Relaxed structures from a DFT study of an adlayer of Cp on Rh(211)

They can include metastable forms and reference structures, such as a clean host or a free molecule. Learned potentials proposed many of the starting structures, and made any amorphous part.

A slab (C35H35Rh120), relaxed in rev-vdW-DF2 with the first 60 atoms held:
190
Lattice="13.4753 0 0 -2.6951 13.2031 0 0 0 27.5" pbc="T T F"
Rh 6.738 0 6
Rh -0.27 1.32 6
Rh 6.199 2.641 6
Rh -0.808 3.961 6
Rh 5.66 5.281 6
Rh -1.347 6.601 6
Rh 5.121 7.922 6
Rh -1.887 9.242 6
Rh 4.582 10.562 6
Rh -2.426 11.883 6
Rh 2.156 0.44 6.778
Rh 8.624 1.76 6.778
Rh 1.617 3.081 6.778
Rh 8.085 4.401 6.778
Rh 1.078 5.721 6.778
Rh 7.546 7.042 6.778
Rh 0.539 8.362 6.778
Rh 7.007 9.682 6.778
Rh 0 11.002 6.778
Rh 6.468 12.323 6.778
Rh 11.05 0.88 7.556
Rh 4.043 2.2 7.556
Rh 10.511 3.521 7.556
Rh 3.504 4.841 7.556
Rh 9.972 6.161 7.556
Rh 2.965 7.482 7.556
Rh 9.433 8.802 7.556
Rh 2.426 10.122 7.556
Rh 8.894 11.443 7.556
Rh 1.887 12.763 7.556
Rh 0 0 8.334
Rh 6.468 1.32 8.334
Rh -0.539 2.641 8.334
Rh 5.929 3.961 8.334
Rh -1.078 5.281 8.334
Rh 5.39 6.601 8.334
Rh -1.617 7.922 8.334
Rh 4.851 9.242 8.334
Rh -2.156 10.562 8.334
Rh 4.312 11.883 8.334
Rh 8.894 0.44 9.112
Rh 1.887 1.76 9.112
Rh 8.355 3.081 9.112
Rh 1.347 4.401 9.112
Rh 7.816 5.721 9.112
Rh 0.808 7.042 9.112
Rh 7.277 8.362 9.112
Rh 0.27 9.682 9.112
Rh 6.738 11.002 9.112
Rh -0.269 12.323 9.112
Rh 4.312 0.88 9.89
Rh 10.78 2.2 9.89
Rh 3.773 3.521 9.89
Rh 10.241 4.841 9.89
Rh 3.234 6.161 9.89
Rh 9.702 7.482 9.89
Rh 2.695 8.802 9.89
Rh 9.163 10.122 9.89
Rh 2.156 11.443 9.89
Rh 8.624 12.763 9.89
Rh 6.73 0.006 10.628
Rh 13.202 1.316 10.637
Rh 6.187 2.635 10.643
Rh 12.657 3.955 10.635
Rh 12.114 6.605 10.638
Rh 5.105 7.918 10.649
Rh 11.581 9.239 10.65
Rh 4.571 10.556 10.638
Rh 5.643 5.276 10.65
Rh 11.037 11.881 10.652
Rh 2.134 0.425 11.43
Rh 8.611 1.759 11.424
Rh 1.61 3.073 11.421
Rh 8.072 4.398 11.408
Rh 1.062 5.73 11.431
Rh 7.528 7.042 11.417
Rh 0.538 8.355 11.415
Rh 6.99 9.665 11.414
Rh -0.015 11.001 11.425
Rh 6.44 12.331 11.416
Rh 11.036 0.897 12.2
Rh 4.021 2.211 12.215
Rh 10.51 3.514 12.211
Rh 3.508 4.837 12.211
Rh 9.979 6.17 12.218
Rh 9.435 8.801 12.185
Rh 2.43 10.105 12.214
Rh 8.9 11.438 12.19
Rh 1.877 12.761 12.197
Rh 2.957 7.473 12.272
Rh -1.078 5.278 12.95
Rh 4.294 11.875 12.942
Rh 6.434 1.328 12.978
Rh 12.928 2.642 12.952
Rh 5.948 3.953 12.972
Rh 5.392 6.611 12.992
Rh 11.852 7.92 12.981
Rh 4.842 9.22 12.99
Rh 11.317 10.54 12.984
Rh 10.736 13.197 12.99
Rh 6.702 11.004 13.647
Rh 1.339 4.39 13.678
Rh 7.824 5.693 13.673
Rh 0.25 9.67 13.719
Rh 8.828 0.429 13.831
Rh 1.812 1.758 13.838
Rh 8.336 3.074 13.762
Rh 7.211 8.336 13.845
Rh -0.298 12.27 13.807
Rh 0.797 7.012 13.855
Rh 4.247 0.868 14.447
Rh 8.556 12.727 14.404
Rh 3.836 3.519 14.511
Rh 10.238 4.852 14.477
Rh 3.301 6.11 14.543
Rh 9.639 7.472 14.474
Rh 9.084 10.135 14.455
Rh 2.209 11.465 14.468
Rh 10.831 2.197 14.648
Rh 2.654 8.811 14.704
H 4.374 11.867 15.243
H -0.327 3.009 15.347
H 12.296 5.374 15.274
H -1.489 7.352 15.525
H 4.932 9.399 15.534
C 0.78 0.614 15.572
H 6.724 0.745 15.646
H 13.187 0.838 15.626
C -0.469 7.736 15.586
C -1.402 12.45 15.636
C 7.767 1.071 15.651
C -0.195 9.169 15.729
H -2.069 11.594 15.745
C 8.145 2.483 15.802
H 6.587 5.33 15.841
C 8.893 0.244 15.993
C 1.819 1.51 15.97
C 11.812 4.671 15.987
C 0.668 6.983 16.011
C 7.404 8.373 16.004
H -1 9.842 16.037
C 3.768 11.269 15.957
C 12.362 3.313 16.055
C 5.552 5.102 16.11
C -0.033 12.525 16.058
C 3.048 0.723 16.228
H 7.44 3.217 16.194
C 4.18 9.878 16.178
C 9.514 2.48 16.334
C 5.02 3.796 16.336
C 4.527 6.078 16.343
C 8.535 7.46 16.309
C 1.149 9.259 16.31
C 7.924 9.738 16.25
H 6.113 12.416 16.335
C 9.99 1.125 16.41
H 1.598 2.473 16.418
H 0.614 5.955 16.365
H 6.403 8.115 16.358
H 5.601 2.891 16.489
H 4.718 7.13 16.542
C 1.684 7.945 16.462
H 7.269 10.563 16.528
H 0.518 11.711 16.519
C 9.701 8.251 16.577
C 9.323 9.662 16.563
C 3.631 3.946 16.666
C 3.319 5.361 16.669
H 8.392 6.441 16.67
H 1.506 10.103 16.896
H 3.752 1.011 17.018
H 9.873 3.289 16.964
H 10.774 0.793 17.093
H 10.606 7.902 17.071
H 9.898 10.437 17.073
H 3.057 3.22 17.233
H 2.474 5.75 17.225
H 2.439 7.711 17.206
C 3.33 11.778 17.221
C 11.437 5.033 17.313
C 12.349 2.934 17.426
H 2.978 12.791 17.409
H 10.994 5.977 17.621
C 4.028 9.626 17.564
H 12.727 1.995 17.829
H 4.293 8.704 18.084
C 11.758 3.964 18.175
C 3.477 10.765 18.183
H 3.226 10.852 19.239
H 11.58 3.946 19.25

A slab (C40H40Rh120), relaxed in rev-vdW-DF2 with the first 60 atoms held:
200
Lattice="13.4753 0 0 -2.6951 13.2031 0 0 0 27.5" pbc="T T F"
Rh 6.738 0 6
Rh -0.27 1.32 6
Rh 6.199 2.641 6
Rh -0.808 3.961 6
Rh 5.66 5.281 6
Rh -1.347 6.601 6
Rh 5.121 7.922 6
Rh -1.887 9.242 6
Rh 4.582 10.562 6
Rh -2.426 11.883 6
Rh 2.156 0.44 6.778
Rh 8.624 1.76 6.778
Rh 1.617 3.081 6.778
Rh 8.085 4.401 6.778
Rh 1.078 5.721 6.778
Rh 7.546 7.042 6.778
Rh 0.539 8.362 6.778
Rh 7.007 9.682 6.778
Rh 0 11.002 6.778
Rh 6.468 12.323 6.778
Rh 11.05 0.88 7.556
Rh 4.043 2.2 7.556
Rh 10.511 3.521 7.556
Rh 3.504 4.841 7.556
Rh 9.972 6.161 7.556
Rh 2.965 7.482 7.556
Rh 9.433 8.802 7.556
Rh 2.426 10.122 7.556
Rh 8.894 11.443 7.556
Rh 1.887 12.763 7.556
Rh 0 0 8.334
Rh 6.468 1.32 8.334
Rh -0.539 2.641 8.334
Rh 5.929 3.961 8.334
Rh -1.078 5.281 8.334
Rh 5.39 6.601 8.334
Rh -1.617 7.922 8.334
Rh 4.851 9.242 8.334
Rh -2.156 10.562 8.334
Rh 4.312 11.883 8.334
Rh 8.894 0.44 9.112
Rh 1.887 1.76 9.112
Rh 8.355 3.081 9.112
Rh 1.347 4.401 9.112
Rh 7.816 5.721 9.112
Rh 0.808 7.042 9.112
Rh 7.277 8.362 9.112
Rh 0.27 9.682 9.112
Rh 6.738 11.002 9.112
Rh -0.269 12.323 9.112
Rh 4.312 0.88 9.89
Rh 10.78 2.2 9.89
Rh 3.773 3.521 9.89
Rh 10.241 4.841 9.89
Rh 3.234 6.161 9.89
Rh 9.702 7.482 9.89
Rh 2.695 8.802 9.89
Rh 9.163 10.122 9.89
Rh 2.156 11.443 9.89
Rh 8.624 12.763 9.89
Rh 6.727 0.012 10.646
Rh 13.196 1.313 10.64
Rh 12.661 3.954 10.63
Rh 5.634 5.274 10.642
Rh 5.111 7.922 10.634
Rh 4.576 10.56 10.629
Rh 6.185 2.626 10.661
Rh 12.11 6.613 10.656
Rh 11.583 9.233 10.665
Rh 11.028 11.875 10.654
Rh 2.133 0.435 11.411
Rh 8.612 1.76 11.414
Rh 1.603 3.065 11.418
Rh 8.069 4.393 11.396
Rh 1.05 5.712 11.391
Rh 7.531 7.044 11.399
Rh 0.528 8.37 11.413
Rh 6.996 9.673 11.406
Rh -0.019 10.993 11.414
Rh 6.443 12.32 11.407
Rh 11.052 0.872 12.246
Rh 10.516 3.515 12.22
Rh 3.489 4.84 12.213
Rh 9.983 6.165 12.228
Rh 2.973 7.486 12.214
Rh 9.44 8.793 12.2
Rh 2.419 10.123 12.217
Rh 8.897 11.442 12.229
Rh 1.886 12.782 12.206
Rh 4.023 2.211 12.258
Rh -1.078 5.278 12.946
Rh 4.306 11.88 12.941
Rh 12.913 2.626 12.984
Rh 5.903 3.977 12.957
Rh 5.38 6.608 12.97
Rh 4.839 9.226 12.977
Rh 11.294 10.566 12.976
Rh 10.743 13.199 12.983
Rh 6.453 1.316 13.152
Rh -1.6 7.904 13.169
Rh 7.785 5.707 13.638
Rh 8.901 0.412 13.728
Rh 8.33 3.159 13.737
Rh 1.305 4.396 13.663
Rh 0.861 7.011 13.693
Rh 6.696 11 13.662
Rh -0.273 12.319 13.686
Rh 1.827 1.78 13.822
Rh 7.191 8.306 13.771
Rh 0.223 9.754 13.798
Rh 10.342 4.867 14.521
Rh 3.258 6.181 14.508
Rh 9.558 7.426 14.504
Rh 9.043 10.076 14.473
Rh 2.241 11.469 14.471
Rh 4.181 0.857 14.631
Rh 10.709 2.199 14.568
Rh 3.733 3.592 14.565
Rh 2.62 8.816 14.567
Rh 8.579 12.678 14.561
C 6.787 1.438 15.255
H -0.666 4.698 15.336
C -1.097 7.854 15.303
H 4.547 11.558 15.27
H 13.358 0.482 15.423
C 0.97 0.556 15.488
C 7.109 2.857 15.464
H 6.357 3.626 15.498
C 8.042 0.713 15.605
C 0.201 7.244 15.649
H 11.468 7.319 15.6
C -0.974 9.283 15.562
H 4.71 9.103 15.73
H -1.855 9.915 15.679
C -0.891 12.567 15.669
H 5.851 1.052 15.757
C 1.678 1.706 15.95
C 11.947 4.327 15.908
C 7.165 8.145 15.894
C 8.425 2.999 15.978
C 0.344 9.562 16.029
C 3.802 11.109 15.952
H -1.368 11.647 16.003
C 9.03 1.687 16.081
H 12.736 2.255 16.135
H 0.213 6.274 16.146
H 6.151 7.843 16.147
C 1.102 8.319 16.114
C 7.612 9.52 16.138
H 5.288 12.964 16.123
H 6.189 5.509 16.188
C 3.928 9.682 16.236
H 1.177 2.604 16.298
C 11.902 2.925 16.334
C 8.304 7.276 16.268
H 6.92 10.337 16.324
C 0.355 13.037 16.286
H 11.333 0.595 16.409
C 2.998 1.251 16.434
C 5.128 5.332 16.355
H 8.812 3.882 16.484
C 4.146 6.353 16.474
C 4.509 4.053 16.557
C 2.868 5.71 16.619
H 8.192 6.242 16.596
C 9.396 8.117 16.641
C 8.979 9.508 16.568
H 0.65 10.462 16.556
C 3.101 4.283 16.676
H 4.366 7.392 16.674
C 11.172 5.076 16.841
C 8.712 12.774 16.826
H 9.654 1.409 16.923
H 5.039 3.17 16.904
H 1.003 12.398 16.88
H 1.972 6.165 17.026
H 11.179 6.153 16.951
H 1.745 8.15 16.974
H 9.474 10.305 17.121
C 3.299 11.728 17.138
H 3.572 1.784 17.189
H 2.4 3.612 17.156
H 10.259 7.81 17.23
H 6.534 12.308 17.3
H 3.145 12.795 17.285
H -2.582 12.858 17.48
C 11.23 2.92 17.615
C 3.534 9.504 17.596
C 7.576 12.286 17.605
C 9.877 12.539 17.683
C 10.75 4.186 17.885
C 3.114 10.734 18.117
H 3.546 8.57 18.157
H 11.115 2.044 18.253
H 10.169 4.476 18.76
C 8.03 11.771 18.797
C 9.461 11.944 18.852
H 2.732 10.897 19.125
H 7.414 11.313 19.57
H 10.101 11.669 19.69

A slab (C40H40Rh120), relaxed in rev-vdW-DF2 with the first 60 atoms held:
200
Lattice="13.4753 0 0 -2.6951 13.2031 0 0 0 27.5" pbc="T T F"
Rh 6.738 0 6
Rh -0.27 1.32 6
Rh 6.199 2.641 6
Rh -0.808 3.961 6
Rh 5.66 5.281 6
Rh -1.347 6.601 6
Rh 5.121 7.922 6
Rh -1.887 9.242 6
Rh 4.582 10.562 6
Rh -2.426 11.883 6
Rh 2.156 0.44 6.778
Rh 8.624 1.76 6.778
Rh 1.617 3.081 6.778
Rh 8.085 4.401 6.778
Rh 1.078 5.721 6.778
Rh 7.546 7.042 6.778
Rh 0.539 8.362 6.778
Rh 7.007 9.682 6.778
Rh 0 11.002 6.778
Rh 6.468 12.323 6.778
Rh 11.05 0.88 7.556
Rh 4.043 2.2 7.556
Rh 10.511 3.521 7.556
Rh 3.504 4.841 7.556
Rh 9.972 6.161 7.556
Rh 2.965 7.482 7.556
Rh 9.433 8.802 7.556
Rh 2.426 10.122 7.556
Rh 8.894 11.443 7.556
Rh 1.887 12.763 7.556
Rh 0 0 8.334
Rh 6.468 1.32 8.334
Rh -0.539 2.641 8.334
Rh 5.929 3.961 8.334
Rh -1.078 5.281 8.334
Rh 5.39 6.601 8.334
Rh -1.617 7.922 8.334
Rh 4.851 9.242 8.334
Rh -2.156 10.562 8.334
Rh 4.312 11.883 8.334
Rh 8.894 0.44 9.112
Rh 1.887 1.76 9.112
Rh 8.355 3.081 9.112
Rh 1.347 4.401 9.112
Rh 7.816 5.721 9.112
Rh 0.808 7.042 9.112
Rh 7.277 8.362 9.112
Rh 0.27 9.682 9.112
Rh 6.738 11.002 9.112
Rh -0.269 12.323 9.112
Rh 4.312 0.88 9.89
Rh 10.78 2.2 9.89
Rh 3.773 3.521 9.89
Rh 10.241 4.841 9.89
Rh 3.234 6.161 9.89
Rh 9.702 7.482 9.89
Rh 2.695 8.802 9.89
Rh 9.163 10.122 9.89
Rh 2.156 11.443 9.89
Rh 8.624 12.763 9.89
Rh 13.201 1.313 10.633
Rh 12.662 3.956 10.625
Rh 5.638 5.279 10.638
Rh 5.109 7.924 10.637
Rh 4.575 10.566 10.636
Rh 11.033 11.874 10.643
Rh 6.727 0.008 10.651
Rh 6.183 2.628 10.655
Rh 12.11 6.612 10.659
Rh 11.588 9.231 10.656
Rh 2.133 0.431 11.415
Rh 8.607 1.763 11.418
Rh 1.599 3.062 11.42
Rh 8.061 4.393 11.406
Rh 1.053 5.712 11.392
Rh 7.518 7.058 11.424
Rh 0.523 8.371 11.416
Rh 6.993 9.672 11.416
Rh -0.021 10.988 11.426
Rh 6.444 12.339 11.44
Rh 11.052 0.876 12.233
Rh 4.017 2.192 12.228
Rh 10.51 3.518 12.212
Rh 3.508 4.842 12.208
Rh 9.979 6.163 12.215
Rh 2.969 7.489 12.208
Rh 9.438 8.789 12.188
Rh 2.414 10.118 12.236
Rh 8.889 11.445 12.199
Rh 1.879 12.762 12.213
Rh 4.312 11.882 12.95
Rh 12.915 2.636 12.982
Rh 5.901 3.976 12.96
Rh -1.07 5.269 12.952
Rh 5.375 6.618 12.984
Rh 4.838 9.231 12.981
Rh 11.292 10.562 12.966
Rh 10.737 13.193 12.97
Rh 6.431 1.322 13.119
Rh 11.862 7.892 13.18
Rh 7.779 5.708 13.642
Rh 1.327 4.389 13.677
Rh 0.851 7.002 13.685
Rh 6.713 11.002 13.673
Rh -0.287 12.316 13.696
Rh 8.883 0.44 13.806
Rh 1.812 1.769 13.826
Rh 8.318 3.147 13.766
Rh 0.209 9.741 13.818
Rh 7.187 8.346 13.86
Rh 9.17 10.09 14.431
Rh 10.808 2.229 14.508
Rh 3.734 3.557 14.49
Rh 10.321 4.856 14.502
Rh 3.243 6.169 14.48
Rh 9.55 7.411 14.502
Rh 2.266 11.457 14.501
Rh 8.591 12.68 14.529
Rh 4.171 0.837 14.646
Rh 2.619 8.79 14.575
C 6.558 1.487 15.225
C -1.124 7.789 15.315
H 4.67 11.28 15.269
C 6.996 2.882 15.448
H -0.729 4.764 15.417
C 0.931 0.644 15.509
H 13.317 0.635 15.453
C 7.743 0.657 15.573
H 6.31 3.705 15.585
C 0.184 7.179 15.64
H 11.447 7.254 15.634
C -0.991 9.22 15.579
H -1.866 9.858 15.714
C -1.003 12.597 15.65
H 5.628 1.2 15.819
H 5.618 5.451 15.836
C 8.336 2.895 15.929
C 7.015 7.805 15.944
C 3.851 10.914 15.909
H -1.53 11.688 15.938
C 8.804 1.526 16.002
C 1.723 1.739 15.979
C 11.885 4.35 15.952
H 4.679 8.858 15.975
C 7.257 9.217 16.029
C 0.329 9.494 16.037
H 4.936 12.886 16.028
C 4.597 5.237 16.147
H 0.237 6.209 16.138
H 6.045 7.344 16.108
C 1.084 8.247 16.103
H 12.764 2.322 16.187
H 6.49 9.974 16.179
H 1.325 2.69 16.326
C 11.873 2.933 16.328
C 8.277 7.121 16.286
C 3.876 9.513 16.318
C 0.265 12.972 16.271
H 11.302 0.564 16.397
C 3.004 1.181 16.45
C 8.653 9.443 16.38
H 8.805 3.715 16.468
C 4.145 3.946 16.619
C 3.668 6.231 16.612
C 9.256 8.128 16.562
H 0.636 10.386 16.575
H 9.553 1.19 16.707
H 8.314 6.095 16.652
H 3.953 7.259 16.792
H 0.885 12.282 16.832
C 8.627 12.719 16.759
H 4.851 3.15 16.856
C 11.041 5.042 16.871
C 3.189 11.642 16.946
H 10.986 6.115 17.009
H 1.727 8.043 16.952
H 8.983 10.292 16.976
H 3.093 12.721 17.017
H 6.422 12.248 17.074
H 3.608 1.65 17.222
H 10.157 7.992 17.162
C 2.969 4.2 17.437
C 2.676 5.539 17.414
C 7.442 12.203 17.444
H 10.774 12.721 17.509
C 11.113 2.854 17.557
C 3.329 9.472 17.645
C 9.745 12.405 17.65
C 10.588 4.099 17.851
H 1.833 6.011 17.919
H 2.409 3.447 17.988
C 2.867 10.735 17.991
H 10.98 1.951 18.153
H 3.271 8.594 18.288
C 7.829 11.61 18.623
H 9.947 4.337 18.701
C 9.259 11.748 18.758
H 2.369 10.997 18.924
H 7.169 11.108 19.331
H 9.85 11.405 19.607

A slab (C40H40Rh120), relaxed in rev-vdW-DF2 with the first 60 atoms held:
200
Lattice="13.4753 0 0 -2.6951 13.2031 0 0 0 27.5" pbc="T T F"
Rh 6.738 0 6
Rh -0.27 1.32 6
Rh 6.199 2.641 6
Rh -0.808 3.961 6
Rh 5.66 5.281 6
Rh -1.347 6.601 6
Rh 5.121 7.922 6
Rh -1.887 9.242 6
Rh 4.582 10.562 6
Rh -2.426 11.883 6
Rh 2.156 0.44 6.778
Rh 8.624 1.76 6.778
Rh 1.617 3.081 6.778
Rh 8.085 4.401 6.778
Rh 1.078 5.721 6.778
Rh 7.546 7.042 6.778
Rh 0.539 8.362 6.778
Rh 7.007 9.682 6.778
Rh 0 11.002 6.778
Rh 6.468 12.323 6.778
Rh 11.05 0.88 7.556
Rh 4.043 2.2 7.556
Rh 10.511 3.521 7.556
Rh 3.504 4.841 7.556
Rh 9.972 6.161 7.556
Rh 2.965 7.482 7.556
Rh 9.433 8.802 7.556
Rh 2.426 10.122 7.556
Rh 8.894 11.443 7.556
Rh 1.887 12.763 7.556
Rh 0 0 8.334
Rh 6.468 1.32 8.334
Rh -0.539 2.641 8.334
Rh 5.929 3.961 8.334
Rh -1.078 5.281 8.334
Rh 5.39 6.601 8.334
Rh -1.617 7.922 8.334
Rh 4.851 9.242 8.334
Rh -2.156 10.562 8.334
Rh 4.312 11.883 8.334
Rh 8.894 0.44 9.112
Rh 1.887 1.76 9.112
Rh 8.355 3.081 9.112
Rh 1.347 4.401 9.112
Rh 7.816 5.721 9.112
Rh 0.808 7.042 9.112
Rh 7.277 8.362 9.112
Rh 0.27 9.682 9.112
Rh 6.738 11.002 9.112
Rh -0.269 12.323 9.112
Rh 4.312 0.88 9.89
Rh 10.78 2.2 9.89
Rh 3.773 3.521 9.89
Rh 10.241 4.841 9.89
Rh 3.234 6.161 9.89
Rh 9.702 7.482 9.89
Rh 2.695 8.802 9.89
Rh 9.163 10.122 9.89
Rh 2.156 11.443 9.89
Rh 8.624 12.763 9.89
Rh 13.195 1.308 10.637
Rh 6.185 2.628 10.636
Rh 12.654 3.957 10.631
Rh 5.634 5.279 10.637
Rh 5.111 7.933 10.648
Rh 11.035 11.869 10.646
Rh 12.109 6.614 10.66
Rh 11.582 9.229 10.664
Rh 4.575 10.568 10.665
Rh 4.03 13.198 10.652
Rh 2.132 0.433 11.413
Rh 8.613 1.751 11.419
Rh 1.613 3.073 11.407
Rh 8.068 4.387 11.39
Rh 1.051 5.721 11.392
Rh 7.534 7.038 11.404
Rh 0.534 8.373 11.424
Rh 7.004 9.671 11.418
Rh -0.021 10.985 11.415
Rh 6.447 12.335 11.427
Rh 4.02 2.21 12.229
Rh 10.504 3.503 12.214
Rh 3.496 4.855 12.205
Rh 9.986 6.139 12.23
Rh 2.983 7.5 12.223
Rh 9.449 8.782 12.206
Rh 2.406 10.132 12.229
Rh 8.9 11.426 12.237
Rh 1.88 12.758 12.203
Rh 11.061 0.876 12.252
Rh -0.525 2.639 12.938
Rh 12.378 5.264 12.948
Rh 6.43 1.302 12.96
Rh 5.893 3.961 12.953
Rh 5.394 6.614 12.953
Rh 4.854 9.231 13.03
Rh 11.299 10.574 12.969
Rh 10.749 13.196 12.974
Rh 4.327 11.883 13.11
Rh -1.606 7.88 13.154
Rh 7.796 5.686 13.629
Rh 8.223 3.093 13.73
Rh 1.318 4.41 13.659
Rh 0.882 7.018 13.697
Rh 6.776 11.052 13.673
Rh -0.306 12.325 13.694
Rh 8.933 0.534 13.794
Rh 1.822 1.789 13.826
Rh 7.243 8.283 13.8
Rh 0.191 9.748 13.826
Rh 4.214 0.901 14.527
Rh 3.759 3.587 14.511
Rh 3.294 6.197 14.535
Rh 9.599 7.388 14.498
Rh 9.076 10.059 14.5
Rh 2.147 11.521 14.51
Rh 10.877 2.192 14.573
Rh 10.186 4.745 14.619
Rh 2.59 8.828 14.636
Rh 8.648 12.688 14.567
C 4.819 11.221 15.094
H -0.985 5.201 15.176
H -0.419 2.769 15.288
C -1.078 7.766 15.296
C 4.557 9.778 15.393
H 5.863 11.547 15.393
H 6.405 1.912 15.499
H 5.396 9.102 15.484
H -0.028 0.63 15.551
C 1.061 0.665 15.572
C 7.45 2.238 15.568
H 11.535 7.152 15.589
C -1.05 9.202 15.556
H -1.954 9.806 15.642
H 6.131 5.879 15.7
C 0.258 7.249 15.659
C -0.821 12.652 15.702
C 8.573 1.337 15.817
C 7.864 3.584 15.824
C 3.767 11.975 15.828
C 1.826 1.795 15.985
C 12.359 3.182 16.038
H 7.183 4.409 15.989
C 11.988 4.597 15.955
C 5.141 5.584 16.032
C 7.313 8.111 15.95
C 0.234 9.568 16.031
H -1.295 11.732 16.047
C 1.082 8.375 16.143
H 3.838 13.033 16.064
H 0.34 6.283 16.157
C 7.818 9.471 16.208
H 8.409 0.373 16.299
C 9.674 2.185 16.319
C 9.237 3.602 16.297
C 4.707 4.22 16.297
C 8.425 7.201 16.296
H 6.316 7.837 16.297
C 0.468 13.1 16.254
H 11.423 0.557 16.415
C 3.16 1.315 16.393
H 1.371 2.71 16.35
C 3.477 9.706 16.352
C 4.138 6.5 16.453
H 7.169 10.297 16.48
H 5.385 3.425 16.603
H 8.276 6.173 16.624
C 9.191 9.397 16.603
H 0.446 10.493 16.557
C 2.974 11.049 16.559
C 3.329 4.326 16.687
C 2.961 5.722 16.719
H 4.313 7.538 16.7
C 9.555 7.993 16.655
C 8.769 12.727 16.826
H 1.103 12.463 16.855
H 3.801 1.834 17.105
H 9.525 4.261 17.119
H 1.648 8.221 17.068
H 9.725 10.18 17.14
H 10.23 1.832 17.185
H 2.768 3.584 17.241
H 2.049 6.085 17.183
H 10.423 7.634 17.202
H 3.45 8.995 17.179
C 11.832 5.056 17.297
H 6.577 12.354 17.329
C 12.408 2.846 17.419
H 2.358 11.302 17.423
H -2.52 12.718 17.457
H 11.576 6.069 17.605
C 7.623 12.283 17.617
C 9.93 12.447 17.674
H 12.658 1.869 17.834
C 12.062 3.982 18.171
C 8.067 11.752 18.806
C 9.503 11.87 18.848
H 12 4.024 19.259
H 7.441 11.325 19.589
H 10.14 11.569 19.679
